Relaxed surfaces of Nb2Co21B6 (Fm-3m)

Miller indices refer to the conventional cell with roughly a = 10.4 Å. A slab's termination, or an adsorbate's site, needn't be the most stable one. Unless it was free, the lattice is the bulk crystal's, which may come from another functional.

A (111) slab (12 B, 42 Co and 4 Nb atoms, net moment 55.9 μB), relaxed in r2SCAN:
58
Lattice="7.3925 0 0 -3.6963 6.4021 0 0 0 25.4449" pbc="T T F"
Co 2.017 1.165 7.403
Co 5.375 1.165 7.403
Co 3.696 4.073 7.403
Co 0 2.706 7.66
Co -1.353 5.049 7.66
Co 1.353 5.049 7.66
B 3.696 0.135 8.072
B 1.965 3.134 8.072
B 5.428 3.134 8.072
Nb 0 0 8.275
Co 3.696 2.134 8.764
Co 0 4.268 9.583
Co 2.431 0.046 9.71
Co 4.961 0.046 9.71
Co 1.256 2.082 9.71
Co 6.137 2.082 9.71
Co 2.521 4.274 9.71
Co 4.872 4.274 9.71
Co 0 0 10.616
Nb 3.696 2.134 11.233
B 0 1.928 11.379
B -2.026 5.438 11.379
B 2.026 5.438 11.379
Co -1.265 3.538 11.766
Co 1.265 3.538 11.766
Co 0 5.729 11.766
Co 1.719 0.993 12.018
Co 5.673 0.993 12.018
Co 3.696 4.417 12.018
Co 0 1.985 13.427
Co -1.977 5.409 13.427
Co 1.977 5.409 13.427
Co 3.696 0.673 13.679
Co 2.431 2.864 13.679
Co 4.961 2.864 13.679
B 1.67 0.964 14.066
B 5.722 0.964 14.066
B 3.696 4.474 14.066
Nb 0 4.268 14.212
Co 0 0 14.828
Co -1.176 2.129 15.735
Co 1.176 2.129 15.735
Co -2.441 4.32 15.735
Co 2.441 4.32 15.735
Co -1.265 6.356 15.735
Co 1.265 6.356 15.735
Co 3.696 2.134 15.862
Co 0 4.268 16.681
Nb 0 0 17.17
B -1.731 3.269 17.373
B 1.731 3.269 17.373
B 0 6.267 17.373
Co 2.343 1.353 17.784
Co 5.049 1.353 17.784
Co 3.696 3.696 17.784
Co 0 2.329 18.042
Co -1.679 5.238 18.042
Co 1.679 5.238 18.042

A (110) slab (18 B, 63 Co and 6 Nb atoms, net moment 81 μB), relaxed in r2SCAN with the first 29 atoms held:
87
Lattice="7.3925 0 0 0 10.4546 0 0 0 24.705" pbc="T T F"
Co 1.973 1.219 11.086
Co 5.42 1.219 11.086
B 3.696 2.359 11.086
Nb 0 2.614 11.086
Co 1.164 5.227 11.086
Co 3.696 5.227 11.086
Co 6.229 5.227 11.086
Nb 0 7.841 11.086
B 3.696 8.095 11.086
Co 1.973 9.236 11.086
Co 5.42 9.236 11.086
Co 0 0 12.25
Co 2.43 3.437 12.352
Co 4.962 3.437 12.352
Co 2.43 7.018 12.352
Co 4.962 7.018 12.352
B 2.028 0 12.754
B 5.364 0 12.754
Co 3.696 1.219 12.81
Co 3.696 9.236 12.81
Co 0 4.009 13.059
B 1.668 5.227 13.114
B 5.724 5.227 13.114
Co 0 6.446 13.059
Co 1.266 1.791 13.516
Co 6.126 1.791 13.516
Co 1.266 8.664 13.516
Co 6.126 8.664 13.516
Co 3.696 5.227 13.619
Co 1.64 4.036 7.423
Co 5.753 4.036 7.423
Co 1.64 6.418 7.423
Co 5.753 6.418 7.423
Co 2.5 0 7.481
Co 4.893 0 7.481
Nb 3.696 2.654 7.53
B 0 2.887 7.482
B 0 7.568 7.482
Nb 3.696 7.8 7.53
Co 0 0 7.561
Co 3.696 5.227 8.345
Co 1.299 1.794 8.542
Co 6.094 1.794 8.542
Co 1.299 8.661 8.542
Co 6.094 8.661 8.542
B 1.687 5.227 9.075
B 5.706 5.227 9.075
Co 0 4.011 9.167
Co 0 6.444 9.167
Co 3.696 1.237 9.371
Co 3.696 9.218 9.371
B 2.054 0 9.462
B 5.338 0 9.462
Co 2.447 3.44 9.81
Co 4.945 3.44 9.81
Co 2.447 7.015 9.81
Co 4.945 7.015 9.81
Co 0 0 9.899
Co 0 0 14.787
Co 2.54 0 14.758
Co 4.853 0 14.758
Nb 3.696 2.612 14.78
B 0 2.84 14.795
Co 1.7 4.013 14.785
Co 5.692 4.013 14.785
Co 1.7 6.441 14.785
Co 5.692 6.441 14.785
B 0 7.615 14.795
Nb 3.696 7.843 14.78
Co 3.696 5.227 15.98
Co 1.297 1.791 16.063
Co 6.096 1.791 16.063
Co 1.297 8.664 16.063
Co 6.096 8.664 16.063
B 1.629 5.227 16.447
B 5.763 5.227 16.447
Co 0 3.962 16.576
Co 0 6.492 16.576
B 2.023 0 16.731
B 5.369 0 16.731
Co 3.696 1.229 16.818
Co 3.696 9.225 16.818
Co 2.495 3.451 17.104
Co 4.897 3.451 17.104
Co 2.495 7.003 17.104
Co 4.897 7.003 17.104
Co 0 0 17.16

A (100) slab (12 B, 42 Co and 4 Nb atoms, net moment 54 μB), relaxed in r2SCAN with the first 29 atoms held:
58
Lattice="7.3925 0 0 0 7.3925 0 0 0 24.6662" pbc="T T F"
Co 0 0 10.258
Co 2.532 0 10.258
Co 4.86 0 10.258
B 2.028 2.028 10.258
B 5.364 2.028 10.258
Co 0 2.532 10.258
Co 0 4.86 10.258
B 2.028 5.364 10.258
B 5.364 5.364 10.258
Co 3.696 1.973 11.477
Co 1.973 3.696 11.477
Co 5.42 3.696 11.477
Co 3.696 5.42 11.477
Co 1.266 1.266 12.049
Co 6.126 1.266 12.049
Co 1.266 6.126 12.049
Co 6.126 6.126 12.049
B 3.696 3.696 12.617
Nb 3.696 0 12.872
Nb 0 3.696 12.872
B 0 0 13.126
Co 2.43 2.43 13.695
Co 4.962 2.43 13.695
Co 2.43 4.962 13.695
Co 4.962 4.962 13.695
Co 1.723 0 14.267
Co 5.669 0 14.267
Co 0 1.723 14.267
Co 0 5.669 14.267
B 0 0 7.926
Nb 3.696 0 7.866
Nb 0 3.696 7.866
B 3.696 3.696 8.179
Co 1.327 1.327 8.417
Co 6.066 1.327 8.417
Co 1.327 6.066 8.417
Co 6.066 6.066 8.417
Co 3.696 1.965 9.039
Co 1.965 3.696 9.039
Co 5.427 3.696 9.039
Co 3.696 5.427 9.039
Co 3.696 1.191 15.514
B 1.634 1.634 15.452
B 5.759 1.634 15.452
Co 1.191 3.696 15.514
Co 3.696 3.696 15.485
Co 6.202 3.696 15.514
B 1.634 5.759 15.452
B 5.759 5.759 15.452
Co 3.696 6.202 15.514
Co 1.802 0 16.756
Co 5.59 0 16.756
Co 0 1.802 16.756
Co 0 5.59 16.756
Co 2.449 2.449 17.157
Co 4.944 2.449 17.157
Co 2.449 4.944 17.157
Co 4.944 4.944 17.157
